Relaxed structures: Fr2TlTaO4

The amount of S in Fr2TlTaO4 was varied, by putting it in place of one O atom (5-fold site) in cells of 64, 32 and 8 atoms. In each cell the atoms and the lattice relaxed.

Fr2TlTaO4 (Imm2), relaxed in LDA (VASP):
{"group": "Imm2", "cell": {"a": 6.291, "b": 8.614, "c": 6.91}, "sites": [["Fr", "4d", 0, 0.2525, 0.9984], ["O", "4c", 0.2423, 0.5, 0.2883], ["O", "4d", 0, 0.3217, 0.5909], ["Ta", "2b", 0, 0.5, 0.4429], ["Tl", "2a", 0, 0, 0.5386]]}

Fr2TlTaO4 (Imm2), relaxed in r2SCAN+D3(BJ)-ATM (our DFT code):
{"group": "Imm2", "cell": {"a": 6.401, "b": 8.934, "c": 7.054}, "sites": [["Fr", "4d", 0, 0.2517, 0.9978], ["O", "4c", 0.2385, 0.5, 0.2896], ["O", "4d", 0, 0.3285, 0.5872], ["Ta", "2b", 0, 0.5, 0.442], ["Tl", "2a", 0, 0, 0.5455]]}

S substituting for O (5-fold site) in Fr2TlTaO4 (Imm2), 3.12% S, relaxed in r2SCAN+D3(BJ)-ATM (our DFT code):
64
Lattice="12.9416 0 -0.045 6.4457 -9.0121 7.0817 -6.4457 -9.0121 -7.0817" pbc="T T T"
Ta 3.231 -9.08 -6.677
Ta -3.229 -8.993 -6.659
O -4.763 -9.082 -5.592
O 4.789 -9.099 -5.64
O 1.721 -8.976 -5.585
O -1.701 -8.884 -5.587
O 0.481 -6.033 -4.495
O 6.468 -11.976 -4.281
O -0.012 -12.004 -4.051
O 6.474 -6.024 -4.076
Tl 6.457 -9.37 -3.942
Tl 0.034 -8.618 -3.919
Fr -3.107 -11.252 -3.53
Fr 3.097 -11.26 -3.523
Fr 9.381 -6.99 -3.453
Fr 3.463 -6.894 -3.499
Ta 0.363 -4.506 -3.488
Ta 6.469 -13.518 -3.257
Ta -0.009 -13.518 -3.012
Ta 6.458 -4.506 -3.038
S -1.609 -4.506 -2.27
O 1.758 -4.506 -2.286
O 4.956 -13.518 -2.171
O 7.995 -13.518 -2.183
O 4.918 -4.506 -1.983
O -1.551 -13.518 -1.949
O 1.531 -13.518 -1.949
O 7.948 -4.506 -1.917
O 9.708 -16.627 -0.715
O 9.708 -10.41 -0.715
O 3.13 -16.499 -0.637
O 3.13 -10.537 -0.637
O 3.309 -7.484 -0.573
O 3.309 -1.528 -0.573
O 9.578 -7.361 -0.528
O 9.578 -1.652 -0.528
Tl 9.633 -13.518 -0.385
Tl 3.219 -4.506 -0.369
Tl 3.291 -13.518 -0.344
Fr 6.49 -15.843 -0.225
Fr 6.49 -11.193 -0.225
Tl 9.528 -4.506 -0.154
Fr 0.038 -6.756 -0.075
Fr 0.038 -2.256 -0.075
Fr 12.908 -15.774 0.098
Fr 12.908 -11.262 0.098
Fr 6.405 -6.757 0.16
Fr 6.405 -2.255 0.16
Ta 3.216 -9.031 0.423
Ta 9.676 -8.944 0.405
O 11.234 -8.925 1.442
O 4.745 -9.14 1.495
O 8.166 -9.048 1.497
O 1.683 -8.942 1.489
O 6.927 -11.991 2.587
O 12.914 -6.048 2.8
O 12.92 -12 3.006
O 6.434 -6.02 3.031
Tl 12.903 -8.654 3.14
Tl 6.48 -9.406 3.162
Fr 9.908 -11.13 3.583
Fr 15.827 -11.034 3.628
Fr 3.339 -6.773 3.551
Fr 9.543 -6.764 3.559

S substituting for O (5-fold site) in Fr2TlTaO4 (Imm2), 6.25% S, relaxed in HSE06 (our DFT code):
32
Lattice="-6.4693 0 -7.1606 -6.6788 0 7.3506 -6.5741 9.3372 0.095" pbc="T T T"
Tl -6.496 0.532 -3.99
O -13.118 6.189 -3.888
Fr -10.131 2.157 -3.241
Fr -10.131 7.181 -3.241
Ta -13.131 4.669 -2.866
S -8.017 4.669 -2.062
O -11.62 4.669 -1.766
O -3.437 1.453 -0.616
O -16.585 7.884 -0.426
O -9.896 1.567 -0.309
O -9.896 7.771 -0.309
Fr -13.21 2.196 0.027
Tl -10.041 4.669 -0.009
Fr -13.21 7.142 0.027
Fr -6.637 2.302 0.377
Fr -6.637 7.035 0.377
Ta -3.356 0.018 0.526
Ta -16.505 9.319 0.716
O -4.871 0.01 1.627
O -1.799 0.162 1.557
O -14.947 9.175 1.747
O -18.019 9.327 1.817
O -12.847 3.15 2.816
O -12.847 6.187 2.816
O -6.649 3.148 3.273
Tl -13.175 8.805 3.361
Fr -9.7 2.22 3.825
Ta -12.861 4.669 3.836
Fr -9.7 7.118 3.825
O -11.327 4.669 4.841
O -8.185 4.669 5.376
Tl -10.042 4.669 6.86

S substituting for O (5-fold site) in Fr2TlTaO4 (Imm2), 6.25% S, relaxed in r2SCAN (our DFT code):
32
Lattice="-6.478 0 -7.1506 -6.6446 0 7.3014 -6.5613 9.1151 0.0754" pbc="T T T"
Tl -6.505 0.502 -3.957
O -13.102 6.083 -3.92
Fr -10.119 2.081 -3.294
Fr -10.119 7.034 -3.294
Ta -13.11 4.558 -2.897
S -8.034 4.558 -2.081
O -11.592 4.558 -1.807
O -3.434 1.451 -0.623
O -16.557 7.664 -0.472
O -9.866 1.586 -0.339
O -9.866 7.529 -0.339
Fr -13.18 2.134 -0.043
Tl -10.037 4.558 -0.008
Fr -13.18 6.981 -0.043
Fr -6.616 2.26 0.332
Fr -6.616 6.855 0.332
Ta -3.345 0.006 0.517
Ta -16.468 9.109 0.668
O -1.786 0.153 1.547
O -11.421 0.006 1.693
O -14.908 8.962 1.697
O -11.421 9.109 1.693
O -12.806 3.034 2.777
O -12.806 6.081 2.777
O -6.624 3.032 3.23
Tl -13.15 8.613 3.345
Fr -9.669 2.158 3.762
Ta -12.833 4.558 3.803
Fr -9.669 6.957 3.762
O -11.312 4.558 4.836
O -8.162 4.558 5.333
Tl -10.002 4.558 6.845

S substituting for O (5-fold site) in Fr2TlTaO4 (Imm2), 6.25% S, relaxed in r2SCAN+D3(BJ)-ATM (our DFT code):
32
Lattice="-6.4645 0 -7.082 -6.6117 0 7.2139 -6.5381 9.0372 0.0659" pbc="T T T"
Tl -6.491 0.481 -3.886
O -13.048 6.044 -3.912
Fr -10.073 2.068 -3.301
Fr -10.073 6.969 -3.301
Ta -13.062 4.519 -2.891
S -8.035 4.519 -2.059
O -11.554 4.519 -1.788
O -3.419 1.447 -0.629
O -16.495 7.59 -0.497
O -9.822 1.592 -0.358
O -9.822 7.445 -0.358
Fr -13.141 2.105 -0.076
Fr -13.141 6.933 -0.076
Tl -10.016 4.519 0.023
Fr -6.576 2.243 0.287
Fr -6.576 6.794 0.287
Ta -9.868 0.001 0.571
Ta -9.868 9.036 0.571
O -1.778 0.148 1.544
O -11.387 0.016 1.665
O -14.854 8.889 1.675
O -11.387 9.021 1.665
O -12.764 2.994 2.735
O -12.764 6.043 2.735
O -6.583 2.993 3.17
Tl -13.102 8.556 3.327
Fr -9.635 2.15 3.686
Fr -9.635 6.887 3.686
Ta -12.794 4.519 3.759
O -11.287 4.519 4.81
O -8.134 4.519 5.258
Tl -9.946 4.519 6.799

S substituting for O (5-fold site) in Fr2TlTaO4 (Imm2), 25% S, relaxed in HSE06 (our DFT code) (doubtful):
8
Lattice="7.222 0 -0.3954 3.3885 -4.6832 3.6835 -3.3885 -4.6832 -3.6835" pbc="T T T"
Ta 0.418 -4.683 -3.55
O 1.914 -4.683 -2.453
S -1.563 -4.683 -2.253
O 3.907 -7.879 -0.901
O 3.907 -1.488 -0.901
Tl 3.461 -4.683 -0.688
Fr 6.892 -6.903 -0.119
Fr 6.892 -2.463 -0.119

S substituting for O (5-fold site) in Fr2TlTaO4 (Imm2), 25% S, relaxed in PBEsol (our DFT code):
8
Lattice="7.1185 0 -0.3742 3.3525 -4.41 3.7433 -3.3525 -4.41 -3.7433" pbc="T T T"
Ta 0.382 -4.41 -3.601
O 1.917 -4.41 -2.557
S -1.532 -4.41 -2.245
O 3.803 -7.322 -0.9
O 3.803 -1.498 -0.9
Tl 3.407 -4.41 -0.699
Fr 6.823 -6.467 -0.064
Fr 6.823 -2.353 -0.064

S substituting for O (5-fold site) in Fr2TlTaO4 (Imm2), 25% S, relaxed in r2SCAN (our DFT code):
8
Lattice="7.2007 0 -0.2916 3.4334 -4.5292 3.7202 -3.4334 -4.5292 -3.7202" pbc="T T T"
Ta 0.37 -4.529 -3.525
O 1.832 -4.529 -2.377
S -1.641 -4.529 -2.304
O 3.924 -7.562 -0.838
O 3.924 -1.497 -0.838
Tl 3.419 -4.529 -0.608
Fr 6.893 -6.628 -0.046
Fr 6.893 -2.43 -0.046

S substituting for O (5-fold site) in Fr2TlTaO4 (Imm2), 25% S, relaxed in LDA (VASP):
8
Lattice="7.0273 0 -0.2518 3.3693 -4.2758 3.6638 -3.3693 -4.2758 -3.6638" pbc="T T T"
Ta 0.337 -4.276 -3.463
S -1.636 -4.276 -2.252
O 1.803 -4.276 -2.328
O 3.825 -7.045 -0.831
O 3.825 -1.506 -0.831
Tl 3.332 -4.276 -0.526
Fr 6.734 -6.239 -0.012
Fr 6.734 -2.313 -0.012

S substituting for O (5-fold site) in Fr2TlTaO4 (Imm2), 25% S, relaxed in r2SCAN+D3(BJ)-ATM (our DFT code):
8
Lattice="7.1733 0 -0.229 3.4502 -4.4933 3.6792 -3.4502 -4.4933 -3.6792" pbc="T T T"
Ta 0.345 -4.493 -3.452
S -1.699 -4.493 -2.303
O 1.767 -4.493 -2.255
O 3.939 -7.488 -0.8
O 3.939 -1.499 -0.8
Tl 3.392 -4.493 -0.512
Fr 6.88 -6.567 -0.031
Fr 6.88 -2.42 -0.031
